Relaxed surfaces of FeNi (P4/mmm)

Miller indices refer to the conventional cell with roughly a = 2.5 Å, c = 3.6 Å. A slab's termination, or an adsorbate's site, needn't be the most stable one. Unless it was free, the lattice is the bulk crystal's, which may come from another functional.

A (101) slab with H2O added as an adsorbate (20 Fe, 2 H, 20 Ni and 1 O atoms, net moment 69 μB), relaxed in RPBE with the first 24 atoms held:
43
Lattice="5.0855 4.4166 0 -5.0855 4.4166 0 0 0 22.4563" pbc="T T F"
Fe 0 0.06 5.834
Fe -2.543 4.476 5.834
Fe 0 4.476 5.834
Fe 2.543 4.476 5.834
Ni -1.271 2.261 5.868
Ni 1.271 2.261 5.868
Ni -1.271 6.678 5.868
Ni 1.271 6.678 5.868
Fe -2.543 2.929 7.906
Fe 0 2.929 7.906
Fe 2.543 2.929 7.906
Ni -3.814 5.133 7.89
Ni -1.271 5.133 7.89
Ni 1.271 5.133 7.89
Ni 3.814 5.133 7.89
Fe 0 7.345 7.906
Fe 0 1.489 9.978
Ni -3.814 3.697 9.978
Ni -1.271 3.697 9.978
Ni 1.271 3.697 9.978
Ni 3.814 3.697 9.978
Fe -2.543 5.905 9.978
Fe 0 5.905 9.978
Fe 2.543 5.905 9.978
Fe -2.542 4.401 12.037
Fe 0 4.411 12.038
Fe 2.542 4.401 12.04
Fe 0 0.006 12.069
Ni -1.256 2.2 12.098
Ni 1.256 2.2 12.096
Ni -1.266 6.628 12.061
Ni 1.267 6.627 12.064
Ni -3.805 3.827 14.1
Ni 3.805 3.825 14.099
Ni -1.28 3.854 14.089
Ni 1.281 3.852 14.09
Fe 0 6.048 14.149
Fe -2.535 6.05 14.098
Fe 2.537 6.055 14.104
Fe 0.001 1.646 14.315
O 0.011 1.924 16.631
H -0.644 2.645 16.701
H 0.867 2.377 16.756

A (101) slab (20 Fe and 20 Ni atoms, net moment 69.1 μB), relaxed in RPBE with the first 24 atoms held:
40
Lattice="5.0855 4.4166 0 -5.0855 4.4166 0 0 0 22.4563" pbc="T T F"
Fe 0 0.06 5.834
Fe -2.543 4.476 5.834
Fe 0 4.476 5.834
Fe 2.543 4.476 5.834
Ni -1.271 2.261 5.868
Ni 1.271 2.261 5.868
Ni -1.271 6.678 5.868
Ni 1.271 6.678 5.868
Fe -2.543 2.929 7.906
Fe 0 2.929 7.906
Fe 2.543 2.929 7.906
Ni -3.814 5.133 7.89
Ni -1.271 5.133 7.89
Ni 1.271 5.133 7.89
Ni 3.814 5.133 7.89
Fe 0 7.345 7.906
Fe 0 1.489 9.978
Ni -3.814 3.697 9.978
Ni -1.271 3.697 9.978
Ni 1.271 3.697 9.978
Ni 3.814 3.697 9.978
Fe -2.543 5.905 9.978
Fe 0 5.905 9.978
Fe 2.543 5.905 9.978
Fe -2.543 4.409 12.047
Fe 0 4.408 12.048
Fe 2.543 4.409 12.047
Fe 0 8.824 12.048
Ni -1.271 2.209 12.073
Ni 1.27 2.209 12.073
Ni -1.271 6.625 12.072
Ni 1.271 6.625 12.073
Fe 0 1.64 14.145
Ni -3.815 3.836 14.103
Ni -1.273 3.836 14.103
Ni 1.272 3.836 14.103
Ni 3.814 3.836 14.103
Fe -2.545 6.055 14.136
Fe 0 6.057 14.14
Fe 2.544 6.055 14.136

A (101) slab with NH3 added as an adsorbate (20 Fe, 3 H, 1 N and 20 Ni atoms, net moment 68.8 μB), relaxed in RPBE with the first 24 atoms held:
44
Lattice="5.0855 4.4166 0 -5.0855 4.4166 0 0 0 22.4563" pbc="T T F"
Fe 0 0.06 5.834
Fe -2.543 4.476 5.834
Fe 0 4.476 5.834
Fe 2.543 4.476 5.834
Ni -1.271 2.261 5.868
Ni 1.271 2.261 5.868
Ni -1.271 6.678 5.868
Ni 1.271 6.678 5.868
Fe -2.543 2.929 7.906
Fe 0 2.929 7.906
Fe 2.543 2.929 7.906
Ni -3.814 5.133 7.89
Ni -1.271 5.133 7.89
Ni 1.271 5.133 7.89
Ni 3.814 5.133 7.89
Fe 0 7.345 7.906
Fe 0 1.489 9.978
Ni -3.814 3.697 9.978
Ni -1.271 3.697 9.978
Ni 1.271 3.697 9.978
Ni 3.814 3.697 9.978
Fe -2.543 5.905 9.978
Fe 0 5.905 9.978
Fe 2.543 5.905 9.978
Fe -2.539 4.439 12.035
Fe -0.004 4.439 12.035
Fe -0.005 0.009 12.065
Ni -1.272 2.235 12.078
Ni 1.269 2.229 12.062
Fe 2.547 4.426 12.065
Ni 1.273 6.645 12.063
Ni -1.272 6.679 12.122
Ni -0.002 1.442 14.073
Fe -3.821 3.631 14.139
Fe 1.277 3.631 14.138
Ni -2.558 5.818 14.074
Ni 0.014 5.817 14.073
Ni 2.544 5.859 14.074
Fe -1.272 3.637 14.176
Fe 3.813 3.626 14.385
N 3.817 3.595 16.579
H 2.965 3.159 16.938
H 3.873 4.55 16.938
H -0.469 7.481 16.93

A (101) slab (20 Fe and 20 Ni atoms, net moment 69 μB), relaxed in RPBE with the first 24 atoms held:
40
Lattice="5.0855 4.4166 0 -5.0855 4.4166 0 0 0 22.4563" pbc="T T F"
Fe 0 0.06 5.834
Fe -2.543 4.476 5.834
Fe 0 4.476 5.834
Fe 2.543 4.476 5.834
Ni -1.271 2.261 5.868
Ni 1.271 2.261 5.868
Ni -1.271 6.678 5.868
Ni 1.271 6.678 5.868
Fe -2.543 2.929 7.906
Fe 0 2.929 7.906
Fe 2.543 2.929 7.906
Ni -3.814 5.133 7.89
Ni -1.271 5.133 7.89
Ni 1.271 5.133 7.89
Ni 3.814 5.133 7.89
Fe 0 7.345 7.906
Fe 0 1.489 9.978
Ni -3.814 3.697 9.978
Ni -1.271 3.697 9.978
Ni 1.271 3.697 9.978
Ni 3.814 3.697 9.978
Fe -2.543 5.905 9.978
Fe 0 5.905 9.978
Fe 2.543 5.905 9.978
Fe -0.001 0.016 12.049
Fe -2.544 4.434 12.049
Fe 0.001 4.434 12.049
Fe 2.543 4.432 12.049
Ni -1.272 2.238 12.08
Ni 1.271 2.237 12.08
Ni -1.272 6.652 12.08
Ni 1.272 6.653 12.08
Ni 0 1.43 14.077
Ni -2.542 5.85 14.078
Ni -0.001 5.849 14.077
Ni 2.543 5.846 14.078
Fe -3.811 3.638 14.181
Fe -1.272 3.638 14.184
Fe 1.268 3.638 14.18
Fe 3.813 3.638 14.195
